Relaxed structures: R-3m Y2C(0001) on R3m InSe(0001)

4 cells of Y2C(0001) on 3 of InSe(0001), with [11-20] along [10-10]; the film is strained by −3.5% and −3.5% in the plane and +1.9% along its normal. The learned potential PET-MAD placed the film on the substrate, for up to three pairs of terminations. DFT then relaxed up to 6 Å on each side of the interface, with the rest of the substrate held and the rest of the film rigid, and the same atoms of each slab alone.

The strained slab of R-3m Y2C(0001) alone (8 C and 16 Y atoms), relaxed in r2SCAN+rVV10:
24
Lattice="0 6.9663 0 -6.033 -3.4832 0 0 0 22.4" pbc="T T F"
Y -3.109 1.395 6.839
Y -0.093 3.137 6.839
Y -3.109 4.878 6.839
Y -0.093 6.62 6.839
C -4.112 -0.342 8.135
C -1.096 1.399 8.135
C -4.112 3.141 8.135
C -1.096 4.883 8.135
Y -5.118 -2.085 9.568
Y -2.101 -0.343 9.568
Y -5.118 1.399 9.568
Y -2.101 3.14 9.568
Y -4.133 -0.398 12.955
Y -1.116 1.344 12.955
Y -4.133 3.085 12.955
Y -1.116 4.827 12.955
C -5.141 -2.139 14.352
C -2.125 -0.397 14.352
C -5.141 1.344 14.352
C -2.125 3.086 14.352
Y -3.128 1.344 15.702
Y -0.112 3.086 15.702
Y -3.128 4.827 15.702
Y -0.112 6.569 15.702
